Relaxed point defects in SrBa3Ga2Sb2O12 (Pn-3m)

Each is one defect in a periodic cell, named by the atoms that it adds and removes. Nearby atoms may have rearranged, and its site needn't be the most stable one. Unless it was free, the lattice is the bulk crystal's, which may come from another functional.

O in place of one Sr atom (Ba12Ga8O49Sb8Sr3, charge -1, atomic moments summing to 0.9 μB), loosely relaxed in r2SCAN:
80
Lattice="8.0131 8.0131 0 8.0131 0 -8.0131 0 8.0131 -8.0131" pbc="T T T"
Ga 11.989 11.993 -15.96
O 7.952 7.886 -13.998
O 12.08 12.073 -13.99
Ba 14.007 13.998 -13.981
Ga 11.968 8.072 -12.055
Ga 8.009 4.009 -12.011
Ga 4.018 8.014 -11.997
O 6.022 7.974 -11.976
Sb 8.037 8.034 -12.032
O 10.008 7.967 -11.972
O 7.948 10.016 -12.018
Ga 8.062 11.986 -12.03
Sb 12 11.996 -12.022
O 14.023 12.053 -11.958
O 12.046 14.013 -11.975
O 7.997 5.999 -11.93
O 12.082 10.03 -11.946
O 10.033 12.071 -11.94
Sr 5.974 6.061 -10.037
Ba 10.047 6.052 -10.032
O 4.03 7.978 -9.987
O 7.998 8.04 -10.03
O 12.042 7.991 -10.001
Ba 5.999 10.012 -10.01
Ba 10.023 10.011 -10.045
Ba 13.995 10.024 -10.031
O 7.992 11.998 -9.987
O 12.074 12.051 -9.998
Ba 10.045 13.998 -10.016
O 8.028 3.96 -9.905
O 7.878 1.605 -8.162
O 7.916 6.143 -8.082
O 2.015 7.881 -8.051
O 3.988 10.02 -8.057
O 7.955 13.928 -8.055
O 6.113 3.946 -7.979
Ga 4.005 4.009 -8.004
Sb 8.063 4.233 -7.953
O 10.033 4.244 -8.045
O 4.092 5.998 -8.02
O 12.089 6.021 -8.018
Sb 3.978 8.036 -7.971
O 5.979 8.045 -8.015
O 10.041 8.031 -7.967
Sb 12.027 8.009 -8.005
O 14.007 7.966 -8.026
Ga 7.999 8.066 -8.003
O 12.01 10.017 -7.981
O 6.029 11.995 -8.015
Sb 8.013 11.961 -8
O 10.001 11.995 -7.975
O 8.069 9.995 -7.948
Ga 8.063 15.761 -7.936
O 8.658 2.336 -7.328
Ba 6.021 2 -5.973
O 3.99 3.965 -5.99
O 7.969 4.236 -5.974
Ba 2.032 6.004 -5.965
Ba 5.98 6.051 -5.962
O 4.047 7.963 -6.001
O 8.04 8.035 -5.973
O 12.01 8.058 -5.998
Ba 5.961 10.013 -5.987
Sr 10.026 10.008 -5.991
O 8.041 11.991 -6.01
Ba 10.067 6.036 -5.946
O 4 2.011 -4.004
O 2.011 3.962 -4.011
Sb 4.011 4.007 -3.987
O 5.998 4.038 -3.972
O 4.017 5.997 -3.978
O 6.012 7.988 -3.965
Sb 8.007 8.012 -3.986
O 10.013 8.062 -4.005
O 8.026 10.018 -3.996
O 7.998 6.024 -3.931
Ba 2.029 2.006 -1.976
O 4.03 4.037 -1.999
Sr 5.986 5.994 -2.01
O 7.991 7.963 -2.007

O in place of one Sr atom (Ba12Ga8O49Sb8Sr3, charge -3, atomic moments summing to 0.9 μB), loosely relaxed in r2SCAN:
80
Lattice="8.0131 8.0131 0 8.0131 0 -8.0131 0 8.0131 -8.0131" pbc="T T T"
Ga 8.053 8.046 -16.01
Ga 11.977 11.977 -15.982
O 7.938 7.904 -14.02
O 12.073 12.071 -14.008
Ba 14.025 14.013 -14.012
Ga 11.967 8.054 -12.06
Ga 8.052 12.005 -12.058
Ga 8.005 4.004 -11.956
O 7.995 6.017 -11.987
Ga 4.026 7.993 -11.998
O 6.024 7.972 -11.984
Sb 8.035 8.043 -12.049
O 10.002 7.969 -11.97
O 12.05 10.025 -11.983
Sb 11.993 11.993 -12.036
O 14.009 12.038 -11.993
O 12.045 14.004 -11.985
O 7.931 10.016 -11.917
O 10.033 12.073 -11.932
Ba 10.008 10.014 -10.052
O 7.982 4.058 -9.972
Sr 6.08 5.956 -9.96
Ba 9.999 6.001 -10.007
O 4.043 7.983 -9.997
O 7.988 7.983 -10.027
O 12.03 7.996 -10.006
Ba 6.012 10.008 -10.007
Ba 13.994 10.009 -10.039
O 7.986 12.035 -9.989
O 12.077 12.036 -10.007
Ba 10.03 14.011 -10.004
O 7.935 1.875 -8.462
O 10.061 4.142 -8.129
O 7.966 5.975 -8.065
O 2.022 7.921 -8.074
O 4.056 10.004 -8.063
O 6.073 3.935 -7.952
Ga 4.039 3.996 -8.001
O 4.076 6.002 -8.039
O 12.071 6.02 -8.036
Sb 3.98 8.032 -7.986
O 5.996 7.999 -8.023
Ga 8.004 7.954 -8.011
O 10.026 8.02 -7.98
Sb 12.023 8.004 -8.012
O 13.994 7.985 -8.023
O 8.052 10.007 -7.977
O 11.966 10.002 -7.973
O 6.023 12.025 -8.021
Sb 8.015 12.009 -8.001
O 10.011 11.998 -7.983
O 7.98 13.998 -8.021
Sb 8.117 3.859 -7.86
O 8.715 2.483 -6.521
Ba 6.071 1.985 -5.996
O 3.972 3.978 -5.995
Ba 1.994 6.046 -6.006
Ba 5.982 6.037 -6.005
Ba 10.034 5.986 -6
O 4.029 7.97 -6.019
O 8.044 8.031 -5.987
O 12.003 8.04 -6.008
Ba 5.967 10.011 -6.003
Sr 10.013 10.008 -6.003
O 8.042 11.976 -6.001
O 7.926 4.451 -5.89
O 4.002 2.004 -4.039
O 2.014 3.965 -4.027
Sb 4.011 4.007 -3.998
O 5.984 4.031 -3.964
O 4.01 6 -3.981
O 6.001 8.001 -4.001
Sb 8.006 7.997 -3.989
O 10.018 8.042 -4.023
O 8.032 9.995 -4.01
O 7.985 6.038 -3.894
Ba 2.025 1.997 -1.978
O 4.042 4.021 -2.016
Sr 6.023 6.007 -2.001
O 7.967 7.887 -2.03

O in place of one Ga atom (Ba12Ga7O49Sb8Sr4, charge +1, atomic moments summing to 1.8 μB), loosely relaxed in r2SCAN:
80
Lattice="8.0131 8.0131 0 8.0131 0 -8.0131 0 8.0131 -8.0131" pbc="T T T"
Ba 14.069 14.072 -14.094
O 11.99 11.985 -13.996
Sr 10.063 10.055 -13.874
O 8.008 8.02 -13.817
O 10.024 8.028 -11.995
Ga 12.015 7.994 -11.997
O 8.033 10.022 -11.997
O 12.009 10.031 -12.013
O 10.035 12.004 -12.014
Sb 12.036 12.03 -11.996
O 14.019 12.033 -11.976
O 12.04 14.012 -11.978
O 7.973 5.971 -11.894
O 5.976 7.967 -11.886
Sb 7.996 7.985 -11.92
Sr 5.964 5.959 -10.069
O 8.014 3.912 -9.967
Ba 10.063 5.994 -10.043
O 3.916 8.009 -9.966
O 8.018 8.016 -9.98
O 12.019 7.97 -10.025
Ba 14.047 9.928 -9.996
Ba 10.036 10.023 -10.013
Ba 5.993 10.056 -10.045
O 7.977 12.012 -10.028
O 12.061 12.058 -9.993
Ba 9.937 14.045 -10.004
O 7.99 6.058 -8.06
O 6.063 7.984 -8.058
O 13.886 7.989 -8.051
O 7.991 13.88 -8.074
O 6.082 3.958 -8.032
O 9.999 3.954 -8.014
Sb 8.04 4.138 -8.026
O 11.995 5.982 -8.028
O 3.958 6.078 -8.03
Sb 4.144 8.036 -8.026
Ga 8.044 8.037 -8.016
O 10.018 8.028 -7.988
Sb 11.977 8.003 -8.011
O 3.96 9.995 -8.017
O 8.033 10.011 -7.988
O 11.965 10.011 -7.989
O 5.989 11.988 -8.03
Sb 8.005 11.967 -8.009
O 10.009 11.964 -7.989
Ga 11.967 11.965 -8.014
O 8.222 1.812 -7.774
O 1.813 8.223 -7.783
O 8.067 3.903 -6.079
O 8.033 8.029 -6.056
O 3.904 8.062 -6.08
Ba 6.033 1.92 -6.023
O 3.988 3.987 -6.035
Ba 1.928 6.033 -6.02
Ba 5.976 5.972 -6.001
Ba 10.06 5.991 -5.993
O 11.987 8.02 -6.007
Sr 10.05 10.037 -6.01
Ba 5.99 10.054 -5.991
O 8.024 11.99 -6.011
O 7.994 5.973 -4.092
O 5.976 7.989 -4.093
Sb 8.005 8.001 -4.11
O 10.017 8.035 -4.078
O 8.04 10.013 -4.082
O 3.985 2.013 -4.044
O 2.016 3.982 -4.047
Sb 4.017 4.013 -4.038
O 6.003 4.01 -4.032
Ga 7.998 4.006 -3.998
O 4.013 5.997 -4.033
Ga 12.008 7.996 -4.041
Ga 8 12.002 -4.04
O 7.934 7.929 -2.21
Ba 2.02 2.016 -2.092
O 4.026 4.022 -2.041
Sr 6.077 6.083 -1.903
O 0.518 0.517 -0.15
Ga 4.024 4.02 -0.004

O in place of one Ga atom (Ba12Ga7O49Sb8Sr4, charge -1), loosely relaxed in r2SCAN:
80
Lattice="8.0131 8.0131 0 8.0131 0 -8.0131 0 8.0131 -8.0131" pbc="T T T"
O 8.365 8.229 -14.092
Ba 14.06 14.047 -14.128
Sr 10.212 10.028 -14.001
O 12.047 12.008 -14.001
O 8.01 6.075 -12.092
O 6.049 8.005 -12.147
O 9.966 8.069 -12.071
O 10.057 11.967 -12.063
Sb 8.002 8.061 -11.961
O 7.985 10.027 -12.015
O 12.053 10.028 -12.033
Sb 12.054 12.025 -12.004
O 14.052 12.067 -11.964
O 12.06 14.006 -11.998
Ba 10.001 5.978 -10.053
O 4.187 7.964 -10.066
O 11.925 7.992 -10.062
O 8.006 3.95 -9.956
Sr 5.982 5.972 -10.049
O 7.935 7.97 -10.013
Ba 14.058 9.905 -9.981
Ba 10.034 10.046 -10.04
Ba 5.978 10.058 -10.039
O 8.004 11.999 -10.041
O 12.063 12.023 -10.024
Ba 9.945 14.087 -9.953
O 4.19 5.957 -8.066
O 2.222 7.947 -8.079
O 13.79 7.905 -8.096
O 5.992 11.99 -8.062
O 6.058 3.865 -8.013
O 9.977 3.971 -7.968
Sb 8.009 4.063 -7.964
O 7.93 6.012 -8.045
O 11.919 5.963 -8.037
Sb 4.095 7.992 -8.034
O 6.045 8.033 -7.992
Ga 8.003 8.014 -8.01
O 9.955 8 -8.024
Sb 11.909 7.988 -8.036
O 4.014 10.022 -7.991
O 8.051 10.005 -8.013
O 11.92 10.003 -7.989
Sb 8.009 11.976 -8.024
O 10.02 11.977 -8.008
Ga 11.995 11.998 -8.033
O 7.965 13.872 -8.034
O 8.416 1.959 -7.805
O 7.728 0.734 -7.318
Ba 1.979 6.043 -6.128
Ba 5.88 2.032 -5.974
O 3.957 3.987 -6.003
O 8.002 3.995 -5.995
Ba 5.986 5.983 -5.97
Ba 10.027 5.982 -5.97
O 4.021 8.027 -6.005
O 8.048 8.018 -6.019
O 11.921 8.025 -6.019
Ba 6.017 10.03 -5.995
Sr 10.002 10.032 -5.995
O 8.034 11.942 -6.017
O 8.032 10.003 -4.071
O 3.958 2.013 -4.033
O 1.979 3.98 -4.033
Sb 3.972 4.018 -3.999
O 5.961 4.027 -3.988
Ga 8.009 4.014 -3.997
O 3.957 5.996 -4.011
O 8.005 5.98 -4.027
Ga 4.022 7.986 -4.016
O 5.997 7.962 -4.032
Sb 8.012 7.995 -4.048
O 10.023 8.014 -4.047
Ga 11.995 7.989 -4.026
Ga 8.016 11.976 -4.045
O 7.971 7.99 -2.152
Ba 1.992 1.888 -1.979
O 3.965 4.005 -2.022
Sr 6.143 6.112 -1.892
Ga 4.016 3.995 -0.026

O in place of one Ga atom (Ba12Ga7O49Sb8Sr4, charge -3), loosely relaxed in r2SCAN:
80
Lattice="8.0131 8.0131 0 8.0131 0 -8.0131 0 8.0131 -8.0131" pbc="T T T"
Ba 14.099 14.074 -14.102
O 11.999 11.97 -13.996
O 8.033 7.954 -13.861
Sr 10.122 9.84 -13.942
O 8.045 10.023 -12.069
Sb 8.012 7.996 -11.975
O 10.033 8.017 -12.013
O 12 10.017 -12.035
O 10.043 11.987 -12.016
Sb 12.027 12.013 -12.009
O 14.02 12.03 -11.991
O 12.044 13.997 -12.003
Ga 12.016 16.019 -12.02
O 7.984 5.967 -11.877
O 6.003 7.962 -11.95
Sr 5.962 5.972 -10.069
Ba 10.047 5.97 -10.059
Ba 5.978 10.04 -10.054
O 7.995 3.928 -9.959
O 11.97 7.949 -10.043
O 4.079 7.953 -10.025
O 8.012 8.068 -10.015
Ba 14.009 9.91 -10.025
Ba 10.034 10.031 -10.037
O 7.99 11.941 -10.027
O 12.068 12.038 -10.019
Ba 9.933 14.083 -9.937
O 7.882 1.339 -8.456
O 7.872 6.076 -8.156
O 13.822 7.918 -8.052
O 7.961 13.849 -8.059
O 6.053 3.911 -8.012
Sb 8.032 4.147 -7.985
O 10.025 4.161 -8.034
O 4.157 5.969 -8.04
O 12.012 5.96 -8.015
O 2.187 7.972 -7.973
Sb 4.069 7.993 -8.016
Ga 8.008 8.019 -8.023
O 9.986 7.963 -8.003
Sb 11.945 7.974 -8.017
O 6.025 8.064 -8.027
O 3.984 10.024 -7.992
O 11.916 9.99 -8.005
O 6.003 11.946 -8.018
Sb 8.015 11.956 -8.014
O 10.028 11.979 -8.005
Ga 12.031 11.99 -8.007
O 8.087 9.987 -7.945
O 8.331 2.282 -7.459
Ba 6.095 1.861 -6.116
Ba 1.923 6.062 -6.094
O 3.963 3.936 -6.009
O 8.023 4.224 -5.995
Ba 5.969 5.972 -5.979
Ba 10.064 5.984 -5.963
O 4.034 8.025 -5.995
O 8.027 7.97 -6.037
O 11.947 8.034 -5.999
Ba 5.997 10.029 -5.989
Sr 10.052 10.032 -5.97
O 8.047 11.968 -5.998
O 5.982 7.961 -4.062
Sb 8.004 7.973 -4.075
O 10.021 8.027 -4.063
O 8.024 9.989 -4.091
O 3.992 1.987 -4.028
O 2.007 3.939 -4.022
Sb 4.002 3.971 -4.014
O 5.985 3.981 -4.029
Ga 8.004 3.999 -4.021
O 3.987 5.957 -4.034
O 7.998 5.963 -4.004
Ga 4.017 7.958 -4
Ga 8.022 11.984 -3.993
O 7.946 7.886 -2.202
O 4.027 4.008 -2.031
Ba 1.911 1.87 -1.901
Sr 6.138 6.115 -1.865
Ga 3.998 3.996 -0.011

O in place of one Ga atom (Ba12Ga7O49Sb8Sr4, charge -2, atomic moments summing to 0.9 μB), loosely relaxed in r2SCAN:
80
Lattice="8.0131 8.0131 0 8.0131 0 -8.0131 0 8.0131 -8.0131" pbc="T T T"
Ba 14.107 14.08 -14.096
O 12 11.983 -14.001
O 8.033 7.998 -13.865
Sr 10.119 9.871 -13.927
Sb 8.014 8 -11.97
O 10.035 8.021 -12.007
O 8.035 10.025 -12.028
O 12.008 10.024 -12.033
Ga 8.013 12.009 -12.014
O 10.039 11.99 -12.028
Sb 12.025 12.022 -12.016
O 14.018 12.034 -11.985
O 12.037 14 -12.003
Ga 12.019 16.008 -12.022
O 7.988 5.969 -11.889
O 6.002 7.964 -11.95
Sr 5.954 5.994 -10.074
Ba 10.048 5.978 -10.053
O 8.006 3.888 -9.967
O 4.072 7.963 -10.028
O 8.005 8.03 -10.007
O 11.981 7.963 -10.035
Ba 13.989 9.931 -10.05
Ba 5.99 10.039 -10.038
Ba 10.027 10.031 -10.032
O 7.995 11.978 -10.027
O 12.061 12.037 -10.022
Ba 9.943 14.089 -9.932
O 7.729 1.132 -8.265
O 7.913 6.062 -8.112
O 7.97 13.88 -8.057
O 6.067 3.881 -8.017
Sb 8.022 4.132 -8.008
O 10.002 4.061 -8.009
O 4.145 5.967 -8.043
O 11.989 5.972 -8.02
O 13.844 7.924 -8.045
O 2.166 7.999 -7.986
Sb 4.059 8 -8.017
O 6.022 8.028 -8.032
Ga 8.007 8.031 -8.021
O 9.986 7.997 -7.992
Sb 11.948 7.993 -8.016
O 4.001 10.026 -7.995
O 8.057 10.006 -7.97
O 11.935 10.003 -7.996
Ga 4.012 12.01 -8.015
O 5.998 11.981 -8.027
Sb 8.011 11.98 -8.015
O 10.021 11.974 -7.993
Ga 12.008 11.998 -8.008
O 8.413 2.132 -7.666
Ba 1.914 6.079 -6.098
Ba 6.04 1.902 -6.029
O 3.981 3.949 -6.007
O 8.029 4.054 -6.027
Ba 5.978 5.969 -5.981
Ba 10.052 5.976 -5.974
O 4.035 8.021 -5.995
O 8.024 7.993 -6.04
O 11.958 8.034 -6.002
Ba 5.996 10.039 -5.999
Sr 10.041 10.048 -5.988
O 8.044 11.974 -6.004
Sb 8.012 7.995 -4.075
O 10.023 8.031 -4.075
O 8.031 10.004 -4.093
O 3.992 1.998 -4.026
O 2.012 3.951 -4.027
Sb 4.005 3.992 -4.014
O 5.991 3.995 -4.018
O 3.994 5.968 -4.023
O 8.003 5.975 -4.029
Ga 4.015 7.96 -4
O 5.994 7.962 -4.038
Ga 8.021 11.999 -4.019
O 7.986 7.942 -2.177
Ba 1.992 1.901 -1.979
O 4.011 4.004 -2.028
Sr 6.136 6.111 -1.873

O in place of one Sb atom (Ba12Ga8O49Sb7Sr4, charge +1, atomic moments summing to 1.6 μB), loosely relaxed in r2SCAN:
80
Lattice="8.0131 8.0131 0 8.0131 0 -8.0131 0 8.0131 -8.0131" pbc="T T T"
O 11.837 12.006 -14.337
Sr 9.986 9.96 -14.077
O 8.028 8.009 -14.01
Ba 13.96 13.998 -13.995
O 10.28 11.834 -12.162
O 11.905 10.27 -12.135
O 7.984 6.01 -11.999
O 6.052 8.047 -12.015
Sb 8.013 8.027 -12.014
O 10.016 8.033 -12.039
O 8.081 10.033 -12.038
O 14.235 12.202 -11.975
O 11.612 11.604 -11.949
O 12.05 14.24 -11.933
O 12.02 8.086 -10.075
O 8.034 12.027 -10.059
Sr 5.934 5.909 -10.047
Ba 9.969 6.012 -9.988
O 4.032 7.916 -10.01
O 8.015 7.998 -10.022
Ba 6.018 9.956 -10.003
Ba 10.042 10.044 -9.987
Ba 13.963 10.122 -10.021
Ba 10.088 13.942 -10.035
O 8.058 4.01 -9.935
O 12.124 12.105 -9.767
O 12.072 6.058 -8.167
O 14.011 8.006 -8.066
O 3.998 9.955 -8.072
O 6.032 12.046 -8.086
O 7.961 14.005 -8.062
O 8.053 2.002 -7.954
Sb 8.037 4.002 -7.955
O 10.042 3.966 -7.951
O 8.028 5.992 -7.97
O 2.002 8.011 -7.99
Sb 4.006 8 -7.99
O 5.998 7.983 -8.002
Ga 7.992 7.997 -8.005
O 10.014 8.033 -7.993
Sb 12.015 8.015 -8.041
O 8.014 10.017 -8.005
Sb 8.012 12.014 -8.025
O 9.972 11.983 -7.974
Ga 4.007 3.998 -7.931
O 6.079 4.017 -7.908
O 4.018 6.05 -7.906
O 11.983 9.971 -7.947
Sr 9.963 9.979 -6.062
Ba 6.008 1.952 -6.031
O 3.954 3.954 -5.998
Ba 1.95 5.995 -6.038
Ba 6.022 6.027 -6.02
Ba 10.052 6.017 -5.971
O 12.009 7.975 -6.039
O 7.999 8.05 -5.986
Ba 5.966 10.081 -5.993
O 8.018 11.995 -6.04
O 8.128 3.972 -5.933
O 3.965 8.124 -5.949
Ga 3.991 0.098 -4.024
O 3.97 2 -4.035
Ga 0.099 3.963 -3.983
O 2.005 3.953 -4.038
Sb 3.971 3.968 -4.027
O 5.933 4 -3.996
Ga 7.812 3.985 -3.997
O 3.997 5.933 -3.99
O 8.006 5.982 -3.98
Ga 3.987 7.816 -4.005
O 5.967 8.012 -3.98
Sb 7.983 8.015 -4
O 9.958 8.072 -4.033
O 7.962 10.005 -4.009
O 3.988 3.982 -2.055
Ba 1.972 1.956 -1.983
Sr 6.051 6.06 -1.967
O 7.963 7.977 -2.018
Ga 4.052 4.019 -0.168
Ga 8.003 7.995 -0.014

O in place of one Sb atom (Ba12Ga8O49Sb7Sr4, charge -1, atomic moments summing to 1.8 μB), loosely relaxed in r2SCAN:
80
Lattice="8.0131 8.0131 0 8.0131 0 -8.0131 0 8.0131 -8.0131" pbc="T T T"
O 11.995 11.959 -14.309
Sr 10.013 10.022 -14.092
O 8.05 8.052 -14.015
Ba 13.939 13.928 -13.903
O 11.831 10.227 -12.143
O 10.227 11.837 -12.135
O 8.055 6.073 -12.007
Sb 8.034 8.04 -12.013
O 6.068 8.058 -12.008
O 10.044 8.071 -12.03
O 8.07 10.047 -12.03
O 14.223 12.052 -11.997
O 12.05 14.226 -11.968
O 11.579 11.582 -11.923
Sr 5.863 5.85 -10.21
O 12.032 8.063 -10.067
Ba 13.952 10.161 -10.086
O 8.065 12.036 -10.073
Ba 10.151 13.953 -10.072
O 7.991 4.038 -9.957
Ba 9.948 6.016 -9.984
O 4.032 8.004 -9.958
O 8.023 8.024 -10.012
Ba 6.021 9.953 -9.988
Ba 10.044 10.046 -9.985
O 12.105 12.105 -9.747
O 6.059 12.065 -8.157
O 12.062 6.054 -8.144
O 14.016 7.991 -8.062
O 7.992 14.019 -8.06
O 8.028 2.004 -7.979
Sb 8.014 4.013 -7.981
O 9.977 3.975 -8.021
O 8.017 6.006 -7.967
O 2.006 8.033 -7.978
Sb 4.013 8.01 -7.973
O 6.002 8.021 -7.971
Ga 7.993 7.994 -7.998
O 10.024 8.028 -7.999
Sb 12.026 8.014 -8.034
O 3.972 9.983 -8.015
O 8.031 10.022 -8.003
O 11.984 9.975 -7.965
Sb 8.017 12.025 -8.04
O 9.978 11.986 -7.975
Ga 3.996 3.994 -7.927
O 6.061 4.014 -7.896
O 4.015 6.06 -7.901
O 12.003 8.026 -6.057
O 8.042 12 -6.065
Ba 6.018 1.948 -6.034
O 3.944 3.95 -5.986
Ba 10.139 5.94 -5.954
Ba 1.948 6.016 -6.036
Ba 6.028 6.03 -6.031
O 8.022 8.019 -5.992
Sr 9.949 9.957 -6.038
O 8.11 3.969 -5.942
O 3.97 8.108 -5.94
Ba 5.948 10.144 -5.944
O 3.956 1.981 -4.029
O 1.977 3.961 -4.026
Sb 3.952 3.955 -4.01
O 5.923 3.997 -3.983
Ga 7.813 3.99 -3.999
O 3.994 5.926 -3.98
O 8.006 5.975 -3.987
Ga 3.988 7.818 -3.995
O 5.976 8.002 -3.982
Sb 8.002 8 -4.005
O 9.97 8.033 -4.031
Ga 12.004 8.047 -4.029
O 8.039 9.966 -4.029
Ga 8.034 12.003 -4.018
Ba 1.947 1.956 -1.988
O 3.982 3.98 -2.032
O 7.971 7.965 -2.021
Sr 6.058 6.059 -1.942
Ga 4.02 4.031 -0.112
Ga 7.997 8 -0.009

O in place of one Sb atom (Ba12Ga8O49Sb7Sr4, charge -3), loosely relaxed in r2SCAN:
80
Lattice="8.0131 8.0131 0 8.0131 0 -8.0131 0 8.0131 -8.0131" pbc="T T T"
O 12.057 12.057 -14.318
Sr 10.059 10.06 -14.173
O 8.068 8.071 -14.013
Ba 13.89 13.892 -13.889
O 11.789 10.031 -12.347
O 10.042 11.783 -12.335
O 8.039 6.052 -12.016
O 6.052 8.039 -12.017
Sb 8.017 8.015 -12.009
O 9.999 8.002 -11.984
O 7.996 10 -11.983
O 14.221 12.032 -11.986
O 12.032 14.223 -11.985
O 11.347 11.336 -11.773
Sr 5.811 5.812 -10.256
O 12.044 8.119 -10.053
Ba 13.928 10.195 -10.105
O 8.115 12.046 -10.053
Ba 10.19 13.932 -10.105
O 8.016 4.051 -9.954
Ba 9.955 6.03 -9.98
O 4.05 8.017 -9.954
O 7.991 7.992 -10
Ba 6.027 9.956 -9.976
Ba 10.03 10.032 -9.96
O 12.103 12.11 -9.713
O 12.073 6.084 -8.206
O 6.082 12.073 -8.205
O 14.025 8.006 -8.051
O 8.024 2.005 -8.005
Sb 8.014 4.021 -7.984
O 9.969 3.973 -8.016
O 2.005 8.021 -8.004
Sb 4.021 8.015 -7.985
Ga 7.991 7.991 -7.989
O 10.027 8.039 -8.009
Sb 12.033 8.034 -8.032
O 3.97 9.97 -8.015
O 8.04 10.028 -8.01
Sb 8.031 12.034 -8.032
O 8.002 14.026 -8.048
Ga 4.017 4.018 -7.921
O 6.071 4.02 -7.896
O 8.027 6.011 -7.942
O 4.022 6.07 -7.896
O 6.01 8.027 -7.944
O 11.987 9.994 -7.93
O 9.991 11.991 -7.929
O 12 8.043 -6.061
O 8.042 12 -6.06
Ba 6.028 1.96 -6.025
O 3.994 3.997 -5.969
O 8.052 3.954 -5.96
Ba 1.957 6.032 -6.021
Ba 6.039 6.039 -5.997
O 3.957 8.048 -5.962
O 8.043 8.045 -5.989
Sr 9.962 9.963 -6.027
Ba 10.195 5.916 -5.944
Ba 5.92 10.191 -5.949
Ga 4.001 0.01 -4.006
O 3.98 2.002 -4.035
Ga 0.009 4.002 -4.005
O 2 3.977 -4.036
Sb 3.989 3.991 -3.994
Ga 7.942 3.954 -3.996
O 8.027 5.986 -3.999
Ga 3.954 7.943 -3.996
O 5.988 8.021 -3.995
Sb 8.009 8.008 -4.006
O 9.979 8.066 -4.02
O 8.061 9.979 -4.017
O 5.972 4.021 -3.93
O 4.017 5.974 -3.93
Ba 1.956 1.956 -1.984
O 3.963 3.964 -2.014
Sr 6.067 6.067 -1.966
O 7.961 7.96 -2.023
Ga 4.022 4.023 -0.078
Ga 8.002 8.003 -0.01

O in place of one Sb atom (Ba12Ga8O49Sb7Sr4, charge -5), loosely relaxed in r2SCAN:
80
Lattice="8.0131 8.0131 0 8.0131 0 -8.0131 0 8.0131 -8.0131" pbc="T T T"
O 11.937 11.962 -14.28
O 8.045 8.055 -14.031
Sr 10.218 10.229 -13.802
Ba 13.799 13.813 -13.825
O 13.391 11.733 -12.273
O 8.206 6.042 -12.064
O 11.915 9.761 -12.072
O 9.787 11.975 -12.075
O 6.046 7.971 -12.021
Sb 8.008 7.995 -12.029
O 9.962 8.026 -11.99
O 7.931 9.971 -12.006
O 11.98 14.256 -11.966
O 14.42 12.451 -11.579
Ba 10.131 10.158 -10.163
Ba 13.798 10.214 -10.214
Ba 10.111 13.877 -10.171
O 8.254 4.02 -9.989
Sr 5.701 6.036 -10.002
Ba 9.986 6.067 -9.968
O 12.084 7.947 -9.976
O 4.002 8.036 -9.985
O 7.945 7.966 -10.013
Ba 6.031 9.978 -9.993
O 7.993 12.048 -9.964
O 11.955 12.064 -9.784
O 7.939 1.999 -8.069
O 6.046 4.088 -8.104
O 12.009 6.044 -8.065
O 1.953 8.01 -8.055
O 3.963 9.964 -8.061
O 6.009 12.052 -8.133
Sb 8.003 4 -8.036
O 3.975 6.048 -8.005
O 8.028 6.015 -7.989
Sb 3.945 8.012 -8.021
O 5.97 7.956 -8.043
Ga 8.001 8.001 -8.024
Sb 12.012 8.01 -8.013
O 14.002 7.952 -7.981
Ga 15.991 8.023 -8.01
O 10.005 8.068 -8.029
O 7.986 10.013 -7.993
O 11.997 9.981 -7.955
Sb 7.974 12.017 -7.989
Ga 11.984 12.006 -7.977
O 7.971 14.009 -8.014
O 9.951 3.947 -7.948
O 9.939 11.949 -7.833
Ba 6.045 1.949 -6.06
O 7.896 3.971 -6.057
Ba 6.033 6.032 -6.051
Ba 1.953 6.055 -6.061
O 3.933 7.974 -6.067
Sr 9.935 9.934 -6.085
O 4.084 4 -6.009
O 8.022 8.069 -6.014
O 11.929 8.075 -6.045
Ba 5.841 10.032 -5.993
O 7.913 11.974 -5.995
Ba 10.132 5.852 -5.87
O 2.061 3.88 -4.166
O 4.056 2.006 -4.029
Ga 0.153 4.017 -3.996
Sb 4.022 3.996 -4.019
Ga 7.974 3.988 -4.027
O 3.966 5.984 -3.998
O 7.972 6.057 -4.01
O 6.009 7.922 -4.023
Ga 3.976 7.965 -4
Sb 7.971 8.034 -4.009
Ga 11.984 8.05 -4.026
O 9.934 8.16 -4.035
O 7.931 10.03 -4.017
O 5.995 4.072 -3.914
Ba 1.945 1.957 -1.967
O 3.938 4.01 -2.031
O 7.927 7.969 -2.017
Sr 6.065 6.07 -1.935
Ga 3.973 4.003 -0.049
